Relaxed structures: Im-3m Ta(100) on I41/a CaMoO4(001)

5 cells of Ta(100) on 2 of CaMoO4(001), with [012] along [110]; the film is strained by +0.0% and +0.0% in the plane and +0.1% along its normal. The learned potential PET-MAD placed the film on the substrate, for up to three pairs of terminations. DFT then relaxed up to 6 Å on each side of the interface, with the rest of the substrate held and the rest of the film rigid, and the same atoms of each slab alone.

The interface (Ca14Mo14O56Ta35), relaxed in r2SCAN+rVV10:
119
Lattice="5.2092 5.2092 0 -5.2092 5.2092 0 0 0 44.8" pbc="T T F"
O -0.882 1.164 7.277
O 0.876 4.057 7.275
O -0.882 6.373 7.277
O 0.876 9.266 7.275
Mo -0.004 0.004 8.25
Ca 2.602 2.605 8.303
Mo -0.004 5.213 8.25
Ca 2.602 7.814 8.303
O -1.286 4.317 9.153
O 3.923 4.317 9.153
O -3.926 6.103 9.154
O 1.283 6.103 9.154
O -1.254 1.758 10.089
O 1.255 3.451 10.092
O -1.254 6.967 10.089
O 1.255 8.66 10.092
Mo 0 2.604 11.032
Ca -2.607 5.21 11.027
Ca 2.603 5.21 11.027
Mo 0 7.814 11.032
O 0.802 1.357 12.003
O -0.803 3.852 12.003
O 0.802 6.566 12.003
O -0.803 9.061 12.003
O -3.404 3.867 12.913
O 1.805 3.866 12.913
O -1.805 6.552 12.913
O 3.404 6.552 12.913
Ca 0 0 13.881
Mo -2.605 2.605 13.881
Mo 2.605 2.605 13.881
Ca 0 5.209 13.881
O 1.343 1.805 14.848
O -1.343 3.404 14.848
O 1.343 7.015 14.848
O -1.343 8.613 14.848
O -3.866 4.41 15.739
O 1.343 4.41 15.739
O -1.343 6.008 15.739
O 3.866 6.008 15.739
Ca 0 2.605 16.707
Mo -2.605 5.209 16.707
Mo 2.605 5.209 16.707
Ca 0 7.814 16.707
O -1.805 3.947 17.675
O 3.404 3.947 17.675
O -3.404 6.471 17.675
O 1.805 6.471 17.675
O -0.799 1.262 18.565
O 0.799 3.947 18.565
O -0.799 6.471 18.565
O 0.799 9.156 18.565
Mo 0 0 19.533
Ca -2.605 2.605 19.533
Ca 2.605 2.605 19.533
Mo 0 5.209 19.533
O -1.262 4.41 20.501
O 3.947 4.41 20.501
O -3.947 6.008 20.501
O 1.262 6.008 20.501
O -1.301 7.008 21.337
O -1.232 1.738 21.447
O 1.248 3.405 21.443
O 1.352 8.627 21.427
Ca -2.575 5.271 22.275
Mo 0.018 7.783 22.26
Mo -0.022 2.613 22.402
Ca 2.599 5.206 22.431
O -0.958 3.839 23.266
O 0.765 6.54 23.251
O -0.715 9.023 23.305
O 0.848 1.42 23.493
O 1.734 3.928 24.27
O -1.894 6.282 24.297
O 3.295 6.426 24.433
Mo 2.32 2.393 25.034
Ca -0.084 5.148 24.989
Ca 5.054 5.12 25.095
Mo 2.675 7.388 25.827
O -3.534 4.019 26.226
O -1.426 8.424 26.197
O 1.004 1.701 26.301
O -1.066 3.482 26.321
O 0.815 6.818 26.304
Ta 0.274 8.509 27.644
Ta -0.586 1.816 27.652
Ta 2.54 2.568 27.696
Ta -2.074 4.53 27.748
Ta 1.631 5.769 27.851
Ta 3.623 4.7 29.401
Ta -0.77 6.615 29.445
Ta 0.382 3.685 29.457
Ta -3.922 5.647 29.503
Ta 2.408 7.773 29.464
Ta -0.688 1.53 31.101
Ta 2.389 2.558 31.098
Ta -1.796 4.631 31.09
Ta 1.397 5.66 31.066
Ta 0.296 8.759 31.09
Ta 0.321 3.578 32.746
Ta 3.446 4.62 32.746
Ta -3.847 5.662 32.746
Ta -0.721 6.704 32.746
Ta 2.404 7.746 32.746
Ta -0.723 1.492 34.423
Ta 2.402 2.534 34.423
Ta -1.765 4.618 34.423
Ta 1.361 5.66 34.423
Ta 0.319 8.785 34.423
Ta 0.318 3.573 36.09
Ta 3.443 4.615 36.09
Ta -3.85 5.657 36.09
Ta -0.724 6.698 36.09
Ta 2.401 7.74 36.09
Ta -0.724 1.488 37.529
Ta 2.402 2.53 37.529
Ta -1.766 4.614 37.529
Ta 1.36 5.655 37.529
Ta 0.318 8.781 37.529

The strained slab of Im-3m Ta(100) alone (Ta35), relaxed in r2SCAN+rVV10:
35
Lattice="5.2092 5.2092 0 -5.2092 5.2092 0 0 0 23.04" pbc="T T F"
Ta -0.701 1.513 6.731
Ta 2.424 2.555 6.731
Ta -1.743 4.638 6.731
Ta 1.382 5.68 6.731
Ta 0.341 8.806 6.731
Ta 0.341 3.597 8.15
Ta 3.467 4.638 8.15
Ta -3.826 5.68 8.15
Ta -0.701 6.722 8.15
Ta 2.425 7.764 8.15
Ta -0.701 1.513 9.792
Ta 2.425 2.555 9.792
Ta -1.742 4.638 9.792
Ta 1.383 5.68 9.792
Ta 0.341 8.806 9.792
Ta 0.342 3.596 11.516
Ta 3.467 4.638 11.516
Ta -3.826 5.68 11.516
Ta -0.7 6.722 11.516
Ta 2.425 7.764 11.516
Ta -0.702 1.51 13.193
Ta 2.423 2.552 13.193
Ta -1.744 4.636 13.193
Ta 1.381 5.678 13.193
Ta 0.34 8.803 13.193
Ta 0.339 3.591 14.86
Ta 3.464 4.633 14.86
Ta -3.829 5.674 14.86
Ta -0.703 6.716 14.86
Ta 2.422 7.758 14.86
Ta -0.703 1.506 16.299
Ta 2.423 2.548 16.299
Ta -1.745 4.631 16.299
Ta 1.381 5.673 16.299
Ta 0.339 8.799 16.299
